Relaxed surfaces of CaAu2Al3 (C2/m)

Miller indices refer to the conventional cell with roughly a = 17.1 Å, b = 4.2 Å, c = 10.4 Å, beta = 106.8°. A slab's termination, or an adsorbate's site, needn't be the most stable one. Unless it was free, the lattice is the bulk crystal's, which may come from another functional.

A (11-3) slab with O added as an adsorbate (Al27Au18Ca9O), relaxed in r2SCAN with the first 32 atoms held:
55
Lattice="8.6846 0 0 2.6481 15.1386 0 0 0 21.7742" pbc="T T F"
Au 2.191 10.65 6.409
Al 2.351 2.152 6.643
Au 1.695 4.63 6.585
Au 5.988 5.867 6.808
Al 8.548 6.476 6.803
Al 9.002 12.412 6.786
Al 6.676 0.027 6.918
Ca 7.675 3.191 6.945
Ca 3.145 7.486 6.914
Al 8.962 9.134 6.986
Al 4.602 10.599 7.04
Al 2.98 13.043 6.992
Al 6.382 8.395 7.06
Ca 6.08 13.962 7.137
Au 0.606 0.469 7.385
Al 4.148 4.244 7.531
Au 7.108 10.939 7.48
Au 4.745 1.678 7.552
Au 9.897 13.598 9.026
Al 1.462 5.114 9.053
Au 9.482 7.631 9.145
Au 4.941 8.846 9.271
Ca 2.146 10.555 9.429
Al 5.383 0.159 9.616
Ca 6.651 6.189 9.637
Al 7.556 9.368 9.617
Al 5.259 11.444 9.59
Al 3.633 13.758 9.637
Al 8.044 0.933 9.684
Al 5.746 3.009 9.658
Al 7.919 12.218 9.658
Ca 2.472 1.822 9.845
Au 8.36 3.536 10.025
Au 3.821 4.754 10.13
Al 3.155 7.277 10.244
Au 6.06 13.905 10.331
Au 6.257 1.517 11.734
Al 9.239 8.144 11.74
Au 8.648 10.671 11.668
Au 4.129 12.002 11.926
Al 8.739 1.852 12.239
Al 4.214 14.602 12.192
Al 4.387 3.285 12.311
Al 6.957 4.038 12.255
Ca 5.698 9.221 12.331
Ca 9.785 13.593 12.273
Ca 1.514 4.924 12.373
Al 6.801 12.317 12.441
Al 4.344 0.078 12.479
Al 4.8 5.94 12.463
Au 7.373 6.55 12.461
Al 2.371 10.288 12.614
Au 2.997 7.805 12.712
Au 2.471 1.775 12.881
O 7.649 13.715 13.155

A (11-3) slab with O added as an adsorbate (Al27Au18Ca9O), relaxed in r2SCAN with the first 32 atoms held:
55
Lattice="8.6846 0 0 2.6481 15.1386 0 0 0 21.7742" pbc="T T F"
Au 2.191 10.65 6.409
Al 2.351 2.152 6.643
Au 1.695 4.63 6.585
Au 5.988 5.867 6.808
Al 8.548 6.476 6.803
Al 9.002 12.412 6.786
Al 6.676 0.027 6.918
Ca 7.675 3.191 6.945
Ca 3.145 7.486 6.914
Al 8.962 9.134 6.986
Al 4.602 10.599 7.04
Al 2.98 13.043 6.992
Al 6.382 8.395 7.06
Ca 6.08 13.962 7.137
Au 0.606 0.469 7.385
Al 4.148 4.244 7.531
Au 7.108 10.939 7.48
Au 4.745 1.678 7.552
Au 9.897 13.598 9.026
Al 1.462 5.114 9.053
Au 9.482 7.631 9.145
Au 4.941 8.846 9.271
Ca 2.146 10.555 9.429
Al 5.383 0.159 9.616
Ca 6.651 6.189 9.637
Al 7.556 9.368 9.617
Al 5.259 11.444 9.59
Al 3.633 13.758 9.637
Al 8.044 0.933 9.684
Al 5.746 3.009 9.658
Al 7.919 12.218 9.658
Ca 2.472 1.822 9.845
Au 8.333 3.533 9.948
Au 3.83 4.738 10.131
Al 3.154 7.25 10.234
Au 6.055 13.919 10.268
Au 6.27 1.422 11.741
Al 9.183 8.13 11.733
Au 8.55 10.68 11.724
Au 4.005 11.876 11.903
Ca 9.911 13.5 12.139
Al 4.394 3.204 12.268
Al 6.941 4.038 12.323
Ca 5.582 9.209 12.335
Al 8.739 1.857 12.387
Au 7.259 6.603 12.418
Al 6.655 12.333 12.372
Al 4.4 14.359 12.407
Ca 1.45 4.803 12.459
Al 4.727 5.88 12.481
Al 7.077 15.026 12.512
Al 2.254 10.192 12.632
Au 2.919 7.723 12.707
Au 2.534 1.604 12.804
O 8.438 3.484 13.103
